Relaxed structures: Pnma YScO3(001) on P-4m2 InGaP2(100) [zincblende (110)]

1 cell of YScO3(001) on 2 of InGaP2(100), with [100] along [001]; the film is strained by +1.0% and −0.1% in the plane and −0.3% along its normal. The learned potential PET-MAD placed the film on the substrate, for up to three pairs of terminations. DFT then relaxed up to 6 Å on each side of the interface, with the rest of the substrate held and the rest of the film rigid, and the same atoms of each slab alone.

The interface (12 Ga, 12 In, 42 O, 24 P, 14 Sc and 14 Y atoms), relaxed in r2SCAN+rVV10:
118
Lattice="0 5.7092 0 -7.9693 0 0 0 0 56" pbc="T T F"
P -5.983 3.951 7.204
P -1.998 3.951 7.204
In -3.991 5.305 7.771
In -0.006 5.305 7.771
P -7.968 1.534 9.343
P -3.984 1.534 9.343
Ga -5.975 2.845 9.314
Ga -1.99 2.845 9.314
P -5.978 4.134 11.343
P -1.993 4.134 11.343
In -7.968 5.697 11.376
In -3.984 5.697 11.376
P -3.985 1.548 13.344
P 0 1.548 13.344
Ga -5.977 2.855 13.344
Ga -1.992 2.855 13.344
In -3.985 0 15.337
In 0 0 15.337
P -5.977 4.161 15.337
P -1.992 4.161 15.337
P -3.985 1.548 17.329
P 0 1.548 17.329
Ga -5.977 2.855 17.329
Ga -1.992 2.855 17.329
In -3.985 0 19.321
In 0 0 19.321
P -5.977 4.161 19.321
P -1.992 4.161 19.321
P -3.985 1.548 21.314
P 0 1.548 21.314
Ga -5.977 2.855 21.314
Ga -1.992 2.855 21.314
In -3.985 0 23.306
In 0 0 23.306
P -5.977 4.161 23.306
P -1.992 4.161 23.306
P -7.968 1.517 25.33
P -3.984 1.575 25.282
Ga -5.998 2.847 25.284
Ga -1.969 2.847 25.284
In -3.983 5.673 27.207
P -5.978 4.169 27.258
P -1.988 4.169 27.258
In -7.968 0.01 27.382
Ga -5.884 2.768 29.151
Ga -2.08 2.768 29.151
P -3.982 1.307 29.302
P -7.967 1.561 29.375
O -5.701 3.583 30.884
O -2.259 3.584 30.884
O -7.963 5.061 31.723
Y -7.964 2.87 31.814
Y -3.979 2.397 31.88
Sc -5.983 5.404 31.865
Sc -1.974 5.404 31.866
O -3.978 0.119 32.438
O -6.431 1.548 32.804
O -1.527 1.548 32.805
O -6.256 4.49 33.65
O -1.701 4.489 33.65
O -3.979 2.919 33.937
Y -7.963 0.096 34.356
Sc -5.973 2.622 34.575
Sc -1.985 2.622 34.577
Y -3.978 5.127 34.629
O -7.963 2.299 35.176
O -5.412 0.912 35.597
O -2.545 0.911 35.597
O -5.431 3.737 36.213
O -2.535 3.736 36.214
O -7.962 5.154 36.54
Y -3.982 2.273 37.129
Sc -5.968 5.482 37.24
Sc -1.984 5.483 37.239
Y -7.957 2.985 37.349
O -3.978 0.098 37.937
O -6.51 1.518 38.267
O -1.436 1.521 38.266
O -6.509 4.374 38.914
O -1.437 4.377 38.914
O -3.977 2.952 39.243
Y -7.955 0.131 39.831
Sc -5.97 2.63 39.94
Sc -1.985 2.628 39.94
Y -3.982 5.128 40.05
O -7.963 2.301 40.639
O -5.432 0.882 40.966
O -2.535 0.882 40.967
O -5.431 3.737 41.616
O -2.535 3.736 41.616
O -7.962 5.154 41.942
Y -3.982 2.273 42.531
Sc -5.968 5.482 42.642
Sc -1.984 5.483 42.641
Y -7.957 2.985 42.751
O -3.978 0.098 43.34
O -6.51 1.518 43.669
O -1.436 1.521 43.669
O -6.551 4.373 44.292
O -1.396 4.375 44.29
O -3.976 2.963 44.634
Y -7.958 0.149 45.217
Sc -5.95 2.668 45.33
Sc -2.001 2.67 45.327
Y -3.979 5.126 45.504
O -7.961 2.297 46.002
O -5.521 0.866 46.278
O -2.443 0.873 46.28
O -5.411 3.832 46.958
O -2.541 3.839 46.955
O -7.961 5.115 47.751
Y -3.972 2.362 48.008
Sc -5.922 5.699 48.029
Sc -2.027 5.701 48.025
Y -7.959 2.834 48.079
O -3.976 0.1 48.533
O -6.155 1.855 48.801
O -1.791 1.855 48.801

The strained slab of Pnma YScO3(001) alone (42 O, 14 Sc and 14 Y atoms), relaxed in r2SCAN+rVV10:
70
Lattice="0 5.7092 0 -7.9693 0 0 0 0 32" pbc="T T F"
O -5.775 3.41 7.147
O -2.181 3.411 7.148
O -7.963 5.149 7.425
Y -3.977 2.417 7.856
Y -7.962 2.902 7.914
Sc -6.014 5.269 7.931
Sc -1.943 5.27 7.932
O -3.978 0.135 8.211
O -6.525 1.418 8.973
O -1.432 1.42 8.974
O -6.423 4.393 9.674
O -1.541 4.397 9.678
O -3.979 2.957 9.93
Y -7.963 0.132 10.449
Sc -5.988 2.585 10.611
Sc -1.968 2.585 10.613
Y -3.975 5.101 10.725
O -7.963 2.292 11.301
O -5.389 0.88 11.643
O -2.565 0.88 11.643
O -5.43 3.732 12.275
O -2.534 3.732 12.275
O -7.962 5.15 12.601
Y -3.981 2.269 13.19
Sc -5.967 5.478 13.301
Sc -1.984 5.479 13.3
Y -7.956 2.98 13.41
O -3.977 0.094 13.999
O -6.509 1.514 14.328
O -1.435 1.517 14.328
O -6.508 4.37 14.975
O -1.436 4.372 14.975
O -3.977 2.947 15.304
Y -7.955 0.127 15.893
Sc -5.969 2.626 16.001
Sc -1.984 2.624 16.002
Y -3.981 5.123 16.111
O -7.963 2.297 16.7
O -5.432 0.878 17.028
O -2.534 0.877 17.029
O -5.43 3.732 17.677
O -2.534 3.732 17.677
O -7.962 5.15 18.004
Y -3.981 2.269 18.592
Sc -5.967 5.478 18.704
Sc -1.984 5.479 18.703
Y -7.956 2.98 18.813
O -3.977 0.094 19.401
O -6.509 1.514 19.73
O -1.435 1.517 19.73
O -6.551 4.369 20.353
O -1.396 4.37 20.351
O -3.976 2.959 20.695
Y -7.958 0.145 21.278
Sc -5.949 2.664 21.391
Sc -2.001 2.666 21.388
Y -3.979 5.122 21.565
O -7.96 2.293 22.064
O -5.521 0.862 22.34
O -2.442 0.869 22.341
O -5.41 3.828 23.02
O -2.54 3.834 23.016
O -7.96 5.11 23.812
Y -3.971 2.358 24.069
Y -7.959 2.83 24.14
Sc -5.921 5.695 24.091
Sc -2.027 5.697 24.087
O -3.975 0.095 24.594
O -6.154 1.851 24.863
O -1.791 1.851 24.862

The interface (12 Ga, 12 In, 42 O, 24 P, 14 Sc and 14 Y atoms), relaxed in r2SCAN+rVV10:
118
Lattice="0 5.7092 0 -7.9693 0 0 0 0 56" pbc="T T F"
P -3.989 1.449 7.058
P -0.005 1.449 7.058
Ga -5.981 2.497 7.753
Ga -1.996 2.497 7.753
In -7.968 0.016 9.195
In -3.983 0.016 9.195
P -5.977 4.179 9.37
P -1.992 4.179 9.37
P -7.968 1.523 11.279
P -3.983 1.523 11.279
Ga -5.975 2.837 11.344
Ga -1.99 2.837 11.344
In -3.985 0 13.302
In 0 0 13.302
P -5.977 4.161 13.302
P -1.992 4.161 13.302
P -3.985 1.548 15.294
P 0 1.548 15.294
Ga -5.977 2.855 15.294
Ga -1.992 2.855 15.294
In -3.985 0 17.287
In 0 0 17.287
P -5.977 4.161 17.287
P -1.992 4.161 17.287
P -3.985 1.548 19.279
P 0 1.548 19.279
Ga -5.977 2.855 19.279
Ga -1.992 2.855 19.279
In -3.985 0 21.271
In 0 0 21.271
P -5.977 4.161 21.271
P -1.992 4.161 21.271
P -3.985 1.548 23.264
P 0 1.548 23.264
Ga -5.977 2.855 23.264
Ga -1.992 2.855 23.264
P -1.992 4.179 25.232
In -7.95 0 25.257
In -4.003 0 25.258
P -5.976 4.141 25.261
P -7.967 1.564 27.25
Ga -1.991 2.843 27.187
P -3.984 1.564 27.252
Ga -5.975 2.88 27.292
In -3.888 5.554 29.068
In -0.091 5.554 29.065
P -1.99 3.901 29.257
P -5.975 4.123 29.3
O -3.704 0.495 31.108
O -0.274 0.497 31.105
Y -5.976 5.449 31.837
O -5.975 1.942 31.851
Y -1.985 5.009 31.994
Sc -7.95 2.301 32.067
Sc -4 2.301 32.066
O -1.991 2.782 32.54
O -7.477 4.189 32.941
O -4.481 4.186 32.945
O -7.704 1.475 33.856
O -4.246 1.475 33.856
O -1.992 5.58 34.038
Y -5.974 2.772 34.53
Sc -7.964 5.284 34.713
Sc -3.988 5.284 34.709
Y -1.991 2.072 34.788
O -5.976 4.965 35.327
O -3.423 3.583 35.744
O -0.561 3.583 35.745
O -3.444 0.686 36.361
O -0.547 0.685 36.361
O -5.975 2.103 36.687
Y -1.994 4.931 37.276
Sc -7.966 2.432 37.387
Sc -3.981 2.432 37.388
Y -5.97 5.643 37.497
O -1.99 2.756 38.085
O -7.418 4.179 38.414
O -4.522 4.176 38.414
O -7.419 1.326 39.061
O -4.521 1.323 39.061
O -1.99 5.61 39.39
Y -5.968 2.789 39.979
Sc -7.967 5.287 40.088
Sc -3.983 5.288 40.087
Y -1.994 2.076 40.197
O -5.976 4.96 40.787
O -3.445 3.541 41.114
O -0.547 3.54 41.115
O -3.444 0.686 41.763
O -0.547 0.685 41.763
O -5.975 2.103 42.09
Y -1.994 4.931 42.678
Sc -7.966 2.432 42.789
Sc -3.981 2.432 42.79
Y -5.97 5.643 42.899
O -1.99 2.756 43.487
O -7.418 4.179 43.816
O -4.522 4.176 43.817
O -7.378 1.323 44.437
O -4.564 1.322 44.439
O -1.989 5.621 44.781
Y -5.971 2.807 45.364
Sc -3.963 5.327 45.477
Sc -0.014 5.329 45.474
Y -1.992 2.075 45.651
O -5.974 4.956 46.15
O -3.534 3.524 46.426
O -0.456 3.531 46.428
O -3.424 0.781 47.106
O -0.553 0.788 47.102
O -5.973 2.064 47.898
Sc -3.935 2.648 48.177
Sc -0.04 2.65 48.173
Y -1.984 5.02 48.156
Y -5.972 5.492 48.227
O -1.989 2.758 48.68
O -7.773 4.513 48.948
O -4.167 4.513 48.949
